Relaxed crystal structures

Ta2InC (P63/mmc), relaxed in r2SCAN:
{"group": "P6_3/mmc", "cell": {"a": 3.15, "c": 14.448}, "sites": [["Ta", "4f", "1/3", "2/3", 0.5833], ["In", "2c", "1/3", "2/3", 0.25], ["C", "2a", 0, 0, 0]]}
